Relaxed surfaces of Ag2BeSnSe4 (I-42m)

Miller indices refer to the conventional cell with roughly a = 5.6 Å, c = 12.6 Å. A slab's termination, or an adsorbate's site, needn't be the most stable one. Unless it was free, the lattice is the bulk crystal's, which may come from another functional.

A (116) slab (12 Ag, 6 Be, 24 Se and 6 Sn atoms), relaxed in r2SCAN+rVV10 with the first 20 atoms held:
48
Lattice="7.8066 0 0 0 13.3072 0 0 0 27.3796" pbc="T T F"
Se 0 5.56 11.132
Se 3.903 5.222 11.315
Se 1.759 12.205 11.521
Se 6.047 12.205 11.521
Ag 1.952 6.222 12.763
Ag 5.855 6.222 12.763
Be 0 12.875 12.763
Sn 3.903 12.875 12.763
Se 3.903 2.125 12.986
Se 0 1.787 13.169
Se 2.144 8.77 13.375
Se 5.663 8.77 13.375
Ag 1.952 2.787 14.617
Ag 5.855 2.787 14.617
Sn 0 9.441 14.617
Be 3.903 9.441 14.617
Se 0 11.998 14.841
Se 3.903 11.659 15.023
Se 1.759 5.335 15.229
Se 6.047 5.335 15.229
Se 5.919 6.348 7.67
Se 1.719 6.349 7.802
Ag 5.759 3.993 8.278
Be 7.725 6.657 9.08
Se 7.797 8.862 9.095
Sn 3.832 6.695 9.16
Se 2.127 2.919 9.351
Se 5.662 2.042 9.745
Ag 2.077 0.537 9.761
Se 3.974 9.132 9.819
Be 3.908 3.031 10.841
Sn 7.801 3.004 10.866
Ag 1.592 9.397 10.905
Ag 6.312 9.464 10.986
Ag 5.775 13.252 15.926
Ag 2.003 13.135 15.995
Sn 3.9 6.078 16.412
Be 0.019 6.104 16.505
Se 4.235 8.621 16.708
Se 7.422 8.326 16.881
Se 2.095 1.968 17.248
Se 5.853 2.056 17.274
Ag 1.93 8.742 17.379
Be 3.951 2.891 17.741
Se 0.462 5.512 18.58
Se 3.618 4.845 18.68
Sn 0.128 2.841 18.918
Ag 5.915 5.485 19.041

A (116) slab (12 Ag, 6 Be, 24 Se and 6 Sn atoms), relaxed in r2SCAN+rVV10 with the first 20 atoms held:
48
Lattice="7.8066 0 0 0 13.3072 0 0 0 27.3796" pbc="T T F"
Se 0 5.56 11.132
Se 3.903 5.222 11.315
Se 1.759 12.205 11.521
Se 6.047 12.205 11.521
Ag 1.952 6.222 12.763
Ag 5.855 6.222 12.763
Be 0 12.875 12.763
Sn 3.903 12.875 12.763
Se 3.903 2.125 12.986
Se 0 1.787 13.169
Se 2.144 8.77 13.375
Se 5.663 8.77 13.375
Ag 1.952 2.787 14.617
Ag 5.855 2.787 14.617
Sn 0 9.441 14.617
Be 3.903 9.441 14.617
Se 0 11.998 14.841
Se 3.903 11.659 15.023
Se 1.759 5.335 15.229
Se 6.047 5.335 15.229
Se 5.929 6.365 7.667
Se 1.742 6.221 7.791
Ag 5.769 4.011 8.282
Be 7.766 6.671 9.046
Sn 3.823 6.697 9.14
Se 7.79 8.872 9.09
Se 2.133 2.906 9.357
Ag 2.09 0.521 9.75
Se 5.666 2.053 9.742
Se 3.93 9.13 9.835
Be 3.911 3.035 10.842
Sn 0 3.005 10.863
Ag 1.555 9.392 10.917
Ag 6.285 9.466 10.964
Ag 5.775 13.25 15.924
Ag 2.004 13.13 15.998
Sn 3.901 6.08 16.411
Be 0.019 6.104 16.508
Se 4.235 8.622 16.71
Se 7.421 8.327 16.883
Se 2.087 1.967 17.248
Se 5.845 2.055 17.272
Ag 1.931 8.734 17.388
Be 3.944 2.892 17.739
Se 0.461 5.502 18.581
Se 3.618 4.847 18.679
Sn 0.119 2.835 18.921
Ag 5.914 5.486 19.05

A (323) slab (16 Ag, 8 Be, 32 Se and 8 Sn atoms), relaxed in r2SCAN+rVV10 with the first 24 atoms held:
64
Lattice="10.7768 0 0 4.7744 12.4212 0 0 0 25.6389" pbc="T T F"
Se 12.637 5.342 10.727
Be 1.414 3.136 10.884
Ag 8.216 4.433 11.244
Se 8.534 7.041 11.184
Se 4.966 8.19 11.517
Se 11.501 9.58 11.549
Sn 4.241 5.729 11.604
Ag 11.043 7.026 11.963
Se 7.515 10.528 12.166
Be 7.069 8.322 12.323
Se 14.189 12.226 12.623
Ag 13.871 9.619 12.683
Se 5.847 0.955 12.956
Se 1.605 2.345 12.988
Sn 9.896 10.915 13.043
Ag 5.922 12.212 13.402
Se 8.396 3.292 13.605
Be 7.949 1.087 13.762
Ag 3.975 2.383 14.122
Se 4.293 4.991 14.062
Se 11.502 6.141 14.395
Se 7.259 7.53 14.427
Sn 10.777 3.68 14.482
Ag 6.802 4.976 14.841
Se 3.798 5.219 7.028
Se 10.325 6.744 7.258
Sn 2.08 3.349 7.566
Se 6.324 7.461 7.669
Se 12.728 9.321 8.143
Ag 10.303 4.515 8.307
Ag 12.8 6.79 8.326
Be 5.409 5.643 8.374
Se 9.274 10.355 8.495
Se 4.951 11.32 8.719
Sn 8.602 7.925 8.766
Ag 4.286 8.784 8.921
Se 7.058 0.179 9.055
Be 11.317 10.431 9.443
Se 2.84 1.916 9.701
Ag 7.329 11.707 9.728
Sn 9.359 0.302 10.096
Se 10.073 2.848 10.136
Se 5.819 4.364 10.114
Ag 5.371 1.647 10.412
Se 3.309 8.474 15.035
Be 2.744 6.308 15.299
Se 9.774 10.143 15.516
Ag 12.36 10.179 15.66
Se 8.018 0.296 15.782
Ag 9.47 7.165 15.862
Sn 5.686 8.741 16.033
Ag 10.501 0.446 16.065
Se 6.399 11.26 16.1
Be 8.496 11.807 16.129
Se 4.284 1.41 16.658
Se 11.071 2.854 16.885
Ag 2.905 3.56 17.006
Ag 5.133 5.371 17.29
Se 7.49 4.065 17.385
Be 9.638 4.423 17.484
Se 2.462 6.02 17.527
Sn 6.805 1.489 17.832
Se 10.675 6.21 18.015
Se 5.692 7.684 18.251

A (321) slab (14 Ag, 7 Be, 28 Se and 7 Sn atoms), relaxed in r2SCAN+rVV10 with the first 22 atoms held:
56
Lattice="7.4294 0 0 -2.8241 17.0585 0 0 0 25.8223" pbc="T T F"
Sn 1.277 9.699 11.023
Se -1.05 10.753 11.271
Ag 1.664 2.786 11.403
Se 6.58 3.464 11.76
Be -0.773 12.932 11.783
Se 4.531 13.668 11.956
Se 4.529 6.785 12.145
Ag -0.387 6.02 12.163
Sn 4.605 16.165 12.543
Se 5.102 0.161 12.79
Ag 4.992 9.253 12.923
Be 5.379 2.34 13.303
Se 2.478 9.931 13.28
Se 3.253 3.075 13.476
Ag 2.941 12.486 13.683
Se 0.428 13.252 13.665
Sn 3.328 5.573 14.063
Se 1.001 6.627 14.31
Ag 0.891 15.719 14.443
Be 1.277 8.806 14.823
Se -1.623 16.397 14.799
Se -0.848 9.541 14.995
Se 7.282 0.628 7.541
Se -0.733 4.611 7.801
Se -1.503 14.362 8.44
Ag 1.052 2.795 8.502
Se 4.118 7.401 8.452
Se 5.28 0.802 8.844
Be -2.032 16.367 8.978
Ag -0.988 6.899 9.111
Se 2.619 10.745 9.116
Sn 5.376 3.325 9.495
Ag 3.968 12.871 9.512
Se 2.981 4.239 9.577
Ag 4.857 9.419 9.701
Se 0.283 13.764 9.956
Be 3.287 6.419 10.202
Se 1.158 7.217 10.412
Se 1.484 0.234 10.802
Ag 0.954 15.937 11.054
Se 6.63 2.578 15.083
Ag 1.73 1.982 15.443
Be 4.258 15.157 15.834
Sn -0.404 12.071 15.883
Se 4.478 12.998 15.976
Ag -0.238 4.922 16.083
Ag 4.737 8.286 16.22
Se 4.563 5.643 16.309
Ag 2.323 11.663 16.479
Se 2.432 15.894 16.607
Se 2.324 9.06 16.767
Be 3.086 4.292 17.321
Sn 5.811 1.365 17.366
Se 3.249 2.194 17.531
Sn 0.342 7.426 17.658
Se 1.304 5.073 18.244

A (321) slab (14 Ag, 7 Be, 28 Se and 7 Sn atoms), relaxed in r2SCAN+rVV10 with the first 22 atoms held:
56
Lattice="7.4294 0 0 -2.8241 17.0585 0 0 0 25.8223" pbc="T T F"
Sn 1.277 9.699 11.023
Se -1.05 10.753 11.271
Ag 1.664 2.786 11.403
Se 6.58 3.464 11.76
Be -0.773 12.932 11.783
Se 4.531 13.668 11.956
Se 4.529 6.785 12.145
Ag -0.387 6.02 12.163
Sn 4.605 16.165 12.543
Se 5.102 0.161 12.79
Ag 4.992 9.253 12.923
Be 5.379 2.34 13.303
Se 2.478 9.931 13.28
Se 3.253 3.075 13.476
Ag 2.941 12.486 13.683
Se 0.428 13.252 13.665
Sn 3.328 5.573 14.063
Se 1.001 6.627 14.31
Ag 0.891 15.719 14.443
Be 1.277 8.806 14.823
Se -1.623 16.397 14.799
Se -0.848 9.541 14.995
Se 7.267 0.612 7.544
Se -0.729 4.599 7.8
Se -1.508 14.357 8.442
Ag 1.047 2.778 8.507
Se 4.118 7.398 8.451
Se 5.268 0.799 8.847
Be -2.039 16.36 8.981
Ag -0.988 6.89 9.111
Se 2.616 10.746 9.117
Sn 5.374 3.323 9.493
Ag 3.959 12.871 9.514
Se 2.978 4.233 9.575
Ag 4.857 9.416 9.702
Se 0.28 13.762 9.956
Be 3.286 6.417 10.199
Se 1.158 7.216 10.412
Se 1.481 0.233 10.801
Ag 0.96 15.939 11.042
Se 6.651 2.599 15.074
Ag 1.768 1.971 15.443
Be 4.275 15.151 15.83
Sn -0.403 12.069 15.879
Se 4.478 12.997 15.98
Ag -0.265 4.964 16.073
Ag 4.724 8.305 16.215
Se 4.54 5.655 16.32
Ag 2.321 11.664 16.475
Se 2.443 15.893 16.606
Se 2.313 9.065 16.773
Sn 5.766 1.373 17.286
Be 3.071 4.308 17.334
Se 3.243 2.206 17.573
Sn 0.329 7.433 17.666
Se 1.277 5.067 18.243

A (114) slab (10 Ag, 5 Be, 20 Se and 5 Sn atoms), relaxed in r2SCAN+rVV10 with the first 13 atoms held:
40
Lattice="7.8066 0 0 3.9033 10.0451 0 0 0 26.6819" pbc="T T F"
Ag 1.952 1.417 12.113
Ag 5.855 1.417 12.113
Se 2.144 4.035 12.244
Se 5.663 4.035 12.244
Se 7.807 7.477 13.089
Be 3.903 4.923 13.341
Sn 7.807 4.923 13.341
Se 3.903 7.179 13.331
Ag 5.855 8.429 14.569
Ag 9.758 8.429 14.569
Se 1.759 1.001 14.7
Se 6.047 1.001 14.7
Se 3.903 4.444 15.545
Se 1.893 0.604 7.044
Se 6.085 0.384 7.267
Se 7.834 3.301 8.005
Ag 5.897 8.427 8.034
Be 7.867 1.133 8.363
Sn 3.992 1.136 8.467
Se 3.891 3.659 8.667
Se 9.515 7.122 9.635
Ag 6.256 4.039 9.735
Ag 9.355 4.29 9.717
Se 5.996 6.882 9.921
Se 7.831 0.478 10.612
Sn 3.801 7.936 10.843
Se 3.89 0.141 10.891
Be 7.821 7.932 10.855
Sn 3.917 1.892 15.779
Se 7.764 4.16 15.762
Be 7.764 1.874 15.863
Ag 9.658 5.768 16.431
Ag 5.927 5.894 16.394
Se 9.657 8.09 17.318
Se 5.889 8.21 17.328
Be 7.802 9.078 17.663
Se 7.379 1.745 18.013
Se 4.224 1.127 18.235
Ag 1.928 1.828 18.453
Sn 3.812 9.224 18.828

A (114) slab (10 Ag, 5 Be, 20 Se and 5 Sn atoms), relaxed in r2SCAN+rVV10 with the first 13 atoms held:
40
Lattice="7.8066 0 0 3.9033 10.0451 0 0 0 26.6819" pbc="T T F"
Ag 1.952 1.417 12.113
Ag 5.855 1.417 12.113
Se 2.144 4.035 12.244
Se 5.663 4.035 12.244
Se 7.807 7.477 13.089
Be 3.903 4.923 13.341
Sn 7.807 4.923 13.341
Se 3.903 7.179 13.331
Ag 5.855 8.429 14.569
Ag 9.758 8.429 14.569
Se 1.759 1.001 14.7
Se 6.047 1.001 14.7
Se 3.903 4.444 15.545
Se 1.89 0.615 7.038
Se 6.079 0.298 7.292
Se 7.83 3.31 7.998
Ag 5.891 8.437 8.028
Be 7.846 1.141 8.34
Sn 4.002 1.139 8.451
Se 3.914 3.663 8.682
Se 9.522 7.113 9.65
Ag 6.277 4.053 9.738
Ag 9.363 4.289 9.701
Se 6.004 6.894 9.917
Se 7.833 0.487 10.608
Sn 3.807 7.946 10.842
Se 3.889 0.147 10.887
Be 7.827 7.94 10.853
Sn 3.917 1.892 15.78
Se 7.765 4.163 15.766
Be 7.765 1.875 15.864
Ag 9.662 5.77 16.429
Ag 5.925 5.894 16.396
Se 9.66 8.091 17.32
Se 5.895 8.211 17.33
Be 7.806 9.081 17.667
Se 7.38 1.739 18.014
Se 4.227 1.132 18.236
Ag 1.929 1.827 18.456
Sn 3.817 9.221 18.831

A (114) slab (10 Ag, 5 Be, 20 Se and 5 Sn atoms), relaxed in r2SCAN+rVV10 with the first 16 atoms held:
40
Lattice="7.8066 0 0 3.9033 10.0451 0 0 0 25.4537" pbc="T T F"
Se 7.807 6.533 10.632
Be 3.903 3.978 10.885
Sn 7.807 3.978 10.885
Se 3.903 6.234 10.874
Ag 5.855 7.484 12.113
Ag 9.758 7.484 12.113
Se 1.759 0.056 12.244
Se 6.047 0.056 12.244
Se 3.903 3.499 13.089
Sn 3.903 0.945 13.341
Be 7.807 0.945 13.341
Se 7.807 3.2 13.331
Ag 1.952 4.451 14.569
Ag 5.855 4.451 14.569
Se 6.047 7.068 14.7
Se 9.566 7.068 14.7
Se 5.97 6.673 7.023
Se 9.643 6.673 7.023
Se 7.807 9.434 7.941
Ag 2.054 4.462 8.019
Ag 5.753 4.462 8.019
Be 7.807 7.268 8.281
Sn 3.903 7.285 8.468
Se 3.903 9.787 8.692
Ag 6.292 10.036 9.773
Ag 9.321 10.036 9.773
Se 2.145 2.897 9.889
Se 5.662 2.897 9.889
Se 7.807 0.488 15.521
Se 3.903 0.157 15.764
Sn 3.903 7.965 15.818
Be 7.807 7.873 15.877
Ag 2.06 1.854 16.404
Ag 5.746 1.854 16.404
Se 2.043 4.187 17.284
Se 5.763 4.187 17.284
Be 3.903 5.199 17.633
Se 7.807 7.759 18.007
Se 3.903 7.281 18.228
Sn 7.807 5.26 18.763

A (213) slab (10 Ag, 5 Be, 20 Se and 5 Sn atoms), relaxed in r2SCAN+rVV10 with the first 16 atoms held:
40
Lattice="7.4294 0 0 2.0507 12.1717 0 0 0 24.7122" pbc="T T F"
Ag 3.715 9.388 10.589
Se 4.178 1.359 10.993
Sn 7.429 11.266 11.122
Se 7.504 3.055 11.46
Ag 1.664 0.971 11.654
Se 4.178 4.744 11.954
Be 5.379 2.849 12.187
Se 7.706 6.899 12.211
Ag 1.664 4.727 12.719
Se 4.178 8.869 13.124
Sn 5.379 6.604 13.252
Se 7.504 10.565 13.59
Ag 1.664 8.482 13.785
Se 2.127 0.083 14.084
Se 5.655 2.238 14.341
Be 5.379 10.359 14.317
Se 2 0.644 7.002
Se 6.257 2.209 7.657
Be 0.284 0.726 8.238
Se 2.442 4.275 8.219
Ag 5.232 11.081 8.27
Ag 3.677 1.982 8.434
Se 6.283 6.185 8.704
Sn 7.464 3.974 9.046
Se 2.111 7.826 9.191
Ag 3.769 5.994 9.605
Se 6.3 9.42 9.788
Be 7.555 7.442 9.993
Se 2.322 11.554 10.017
Ag 7.133 0.065 15.035
Ag 7.148 4.102 15.197
Se 2.214 4.086 15.342
Be 3.212 5.872 15.796
Se 5.386 6.018 15.765
Sn 3.516 1.683 15.85
Ag 6.91 8.102 16.2
Se 1.981 7.534 16.439
Sn 2.958 9.945 16.441
Se 5.493 10.199 16.579
Se 8.649 11.327 17.459

A (321) slab (14 Ag, 7 Be, 28 Se and 7 Sn atoms), relaxed in r2SCAN+rVV10 with the first 19 atoms held:
56
Lattice="7.4294 0 0 -2.8241 17.0585 0 0 0 24.8495" pbc="T T F"
Sn 3.328 7.359 10.637
Se 1.001 8.413 10.885
Ag 3.715 0.447 11.017
Se 1.201 1.125 11.374
Be 1.277 10.592 11.397
Se -0.848 11.328 11.57
Ag 1.664 3.68 11.777
Se 6.58 4.446 11.76
Sn -0.773 13.825 12.157
Se 4.329 14.879 12.405
Ag -0.387 6.913 12.537
Be 0 0 12.917
Se 4.529 7.591 12.894
Se 5.304 0.735 13.09
Ag 4.992 10.146 13.297
Se 2.478 10.912 13.28
Sn 5.379 3.233 13.677
Se 3.051 4.287 13.925
Ag 2.941 13.379 14.057
Se 1.004 2.268 7.161
Se -1.238 12.676 7.629
Ag 3.269 1.931 7.989
Se 6.149 5.099 8.044
Sn 0.432 10.748 8.177
Se 4.448 15.538 8.253
Ag 1.078 4.541 8.64
Se 4.724 8.451 8.833
Be -1.183 14.461 8.788
Sn 0.099 0.871 9.075
Ag -0.492 7.066 9.323
Ag 4.968 10.993 9.339
Se 5.202 1.94 9.475
Be 5.409 4.147 9.848
Se 2.394 11.657 9.791
Se 3.205 4.876 9.999
Ag 3.079 14.197 10.119
Se 0.413 14.992 10.206
Se 0.378 14.142 14.43
Be 3.257 6.389 14.584
Se 1.079 7.204 14.699
Se 1.197 0.389 14.755
Ag 0.918 16.896 15.11
Sn 1.406 9.728 15.269
Be -1.173 12.951 15.466
Se -0.946 10.745 15.634
Se -0.532 3.602 15.695
Ag 2.277 2.523 15.819
Ag 6.347 6.232 15.764
Ag 4.87 8.681 15.991
Se 4.427 13.693 16.279
Se 3.979 6.26 16.727
Be 5.353 2.564 16.853
Sn -2.642 16.289 16.909
Se 5.202 0.434 17.196
Se 2.897 9.756 17.225
Se 3.744 3.814 17.54
